Relaxed point defects in Bi3ScO6 (R-3)

Each is one defect in a periodic cell, named by the atoms that it adds and removes. Nearby atoms may have rearranged, and its site needn't be the most stable one. Unless it was free, the lattice is the bulk crystal's, which may come from another functional.

One interstitial Zn atom (Bi18O36Sc6Zn, charge +2), loosely relaxed in r2SCAN:
61
Lattice="5.1101 -8.8509 0 -5.1101 -8.8509 0 0 0 -10.6445" pbc="T T T"
Sc -5.104 -8.853 -10.617
O -1.274 -13.112 -9.998
O 1.781 -12.249 -9.988
O -0.473 -10.054 -10.005
Bi 0.9 -8.146 -9.252
Bi -2.397 -5.57 -9.252
Bi 1.491 -3.997 -9.253
O 3.515 -8.73 -9.16
O -4.173 -7.523 -9.193
O 0.7 -1.456 -9.171
Sc 0.002 -11.807 -8.906
Bi -0.896 -15.159 -8.583
Bi 3.357 -10.911 -8.557
Bi -2.445 -9.347 -8.565
O -0.973 -7.256 -8.419
O 1.665 -6.071 -8.423
O -0.674 -4.386 -8.428
O 0.417 -13.539 -7.744
O -1.723 -11.325 -7.747
O 1.286 -10.561 -7.738
Zn -5.099 -8.857 -7.699
Sc 0.004 -5.903 -7.072
O -0.462 -16.041 -6.543
O 3.919 -10.101 -6.518
O -3.41 -9.269 -6.536
O 0.64 -7.45 -5.773
O -1.668 -5.693 -5.782
O 1.029 -4.567 -5.787
Bi 0.827 -14.126 -5.687
Bi -2.411 -11.371 -5.689
Bi 1.574 -9.93 -5.678
Sc 5.103 -8.853 -5.062
O -1.027 -13.155 -4.858
O 1.678 -12.019 -4.87
O -0.633 -10.264 -4.887
Bi -1.576 -7.76 -4.943
Bi 2.395 -6.326 -4.938
Bi -0.825 -3.609 -4.94
O -3.847 -7.501 -4.154
O 3.341 -8.424 -4.124
O 0.512 -1.756 -4.133
Sc 0.004 -11.813 -3.563
O -1.29 -7.198 -2.885
O 1.766 -6.357 -2.887
O -0.481 -4.142 -2.89
O 1.03 -10.472 -2.256
O 0.638 -13.351 -2.233
O -1.666 -11.582 -2.248
Bi 2.667 -8.407 -2.07
Bi -3.498 -6.949 -2.077
Bi 0.836 -2.34 -2.069
Sc -0.002 -5.902 -1.773
Bi -1.56 -13.674 -1.431
Bi 2.403 -12.216 -1.423
Bi -0.833 -9.521 -1.433
O -0.699 -16.141 -1.185
O 4.097 -10.234 -1.184
O -3.415 -9.033 -1.212
O -1.791 -5.52 -0.655
O 1.226 -4.553 -0.657
O 0.531 -7.633 -0.648

One interstitial Zn atom (Bi18O36Sc6Zn), loosely relaxed in r2SCAN:
61
Lattice="5.1101 -8.8509 0 -5.1101 -8.8509 0 0 0 -10.6445" pbc="T T T"
Sc -5.089 -8.838 -10.609
O -0.55 -10.184 -10.175
O -1.29 -13.183 -9.923
O 1.792 -12.294 -9.895
Bi 0.908 -8.373 -9.543
O -4.078 -7.487 -9.296
O 0.631 -1.613 -9.3
O 3.522 -8.707 -9.214
Bi -2.446 -5.504 -9.19
Bi 1.603 -4.129 -9.15
Sc -0.028 -11.827 -8.878
O 1.681 -6.339 -8.739
O -0.905 -7.532 -8.628
Bi -0.835 -15.417 -8.514
Bi -2.657 -9.332 -8.548
Bi 3.601 -10.673 -8.347
O -0.619 -4.522 -8.286
O 0.521 -13.559 -7.793
O 1.175 -10.415 -7.76
O -1.778 -11.349 -7.747
Sc 0.167 -6.375 -7.31
O -0.513 -15.891 -6.424
O -3.274 -9.283 -6.442
O 3.825 -9.934 -6.349
O 1.261 -4.832 -6.299
O -1.645 -5.981 -6.192
Zn -0.599 -4.195 -6.208
O 0.686 -7.666 -5.855
Bi 0.899 -14.107 -5.73
Bi -2.544 -11.397 -5.713
Bi 1.326 -9.849 -5.709
Sc 0.071 -17.555 -5.295
Bi 2.54 -6.266 -4.963
O 1.479 -12.084 -4.945
O -0.756 -10.384 -4.916
Bi -1.644 -7.773 -4.949
O -1.054 -13.332 -4.809
Bi -1.344 -2.654 -4.349
O -3.775 -7.395 -4.231
O 3.56 -8.251 -4.085
O 0.711 -1.574 -4.071
Sc -0.059 -11.923 -3.543
O -1.361 -6.927 -2.961
O 1.818 -6.194 -2.877
O -0.454 -3.962 -2.726
O -1.744 -11.674 -2.292
O 0.95 -10.533 -2.308
O 0.718 -13.374 -2.22
Bi 2.744 -8.437 -2.14
Bi -3.463 -6.866 -2.095
Bi 0.943 -2.286 -1.998
Sc 0.002 -5.805 -1.816
Bi -0.887 -9.535 -1.547
Bi -1.645 -13.766 -1.366
Bi 2.404 -12.207 -1.323
O 4.107 -10.112 -1.265
O -3.384 -8.965 -1.183
O -0.786 -16.122 -1.118
O 0.387 -7.689 -0.864
O -1.844 -5.474 -0.644
O 1.289 -4.584 -0.6

One interstitial Zn atom (Bi18O36Sc6Zn, charge +1, atomic moments summing to 0.8 μB), loosely relaxed in r2SCAN:
61
Lattice="5.1101 -8.8509 0 -5.1101 -8.8509 0 0 0 -10.6445" pbc="T T T"
O -1.215 -13.048 -9.974
O 1.842 -12.248 -10.005
O -0.44 -10.064 -10.038
O 3.375 -8.887 -9.352
O 0.483 -1.78 -9.44
Bi 0.906 -8.224 -9.268
Bi -2.513 -5.542 -9.306
Bi 1.318 -3.893 -9.278
O -4.134 -7.822 -9.148
Sc 0.048 -11.696 -8.879
Bi 3.428 -10.922 -8.505
Bi -2.538 -9.233 -8.517
O 1.534 -6.171 -8.508
O -0.735 -4.529 -8.49
Bi -1.256 -14.589 -8.289
O -1.092 -7.429 -8.318
Zn 4.705 -8.364 -7.848
O 0.706 -13.442 -7.736
O -1.653 -11.408 -7.708
O 1.245 -10.406 -7.72
Sc -0.017 -6.015 -7.098
O 4.002 -9.835 -6.658
O -0.449 -15.916 -6.375
O -3.243 -9.223 -6.447
O 1.013 -4.623 -5.866
O 0.726 -7.521 -5.802
O -1.642 -5.733 -5.759
Bi 0.939 -14.08 -5.658
Bi -2.351 -11.417 -5.708
Bi 1.543 -9.874 -5.647
Sc -5.049 -8.841 -5.161
Bi -0.794 -3.634 -4.997
O -0.973 -13.149 -4.878
O -0.591 -10.267 -4.882
Bi -1.585 -7.813 -4.918
Bi 2.447 -6.325 -4.933
O 1.722 -12.025 -4.828
O 3.374 -8.413 -4.161
O 0.486 -1.779 -4.214
O -3.771 -7.562 -4.132
Sc 0.021 -11.832 -3.542
O -0.481 -4.184 -2.973
O -1.259 -7.25 -2.852
O 1.804 -6.33 -2.877
O -1.668 -11.659 -2.274
O 1.023 -10.474 -2.264
O 0.636 -13.38 -2.231
Bi 2.707 -8.444 -2.117
Bi -3.505 -6.997 -2.066
Bi 0.854 -2.329 -2.15
Sc 0.007 -5.916 -1.789
Bi 2.448 -12.238 -1.459
Bi -1.543 -13.692 -1.382
O 4.08 -10.247 -1.36
Bi -0.814 -9.493 -1.439
O -0.633 -16.214 -1.29
O -3.432 -9.087 -1.259
O 0.475 -7.663 -0.672
O -1.774 -5.458 -0.689
O 1.204 -4.509 -0.673
Sc -0.026 -0.076 -0.002
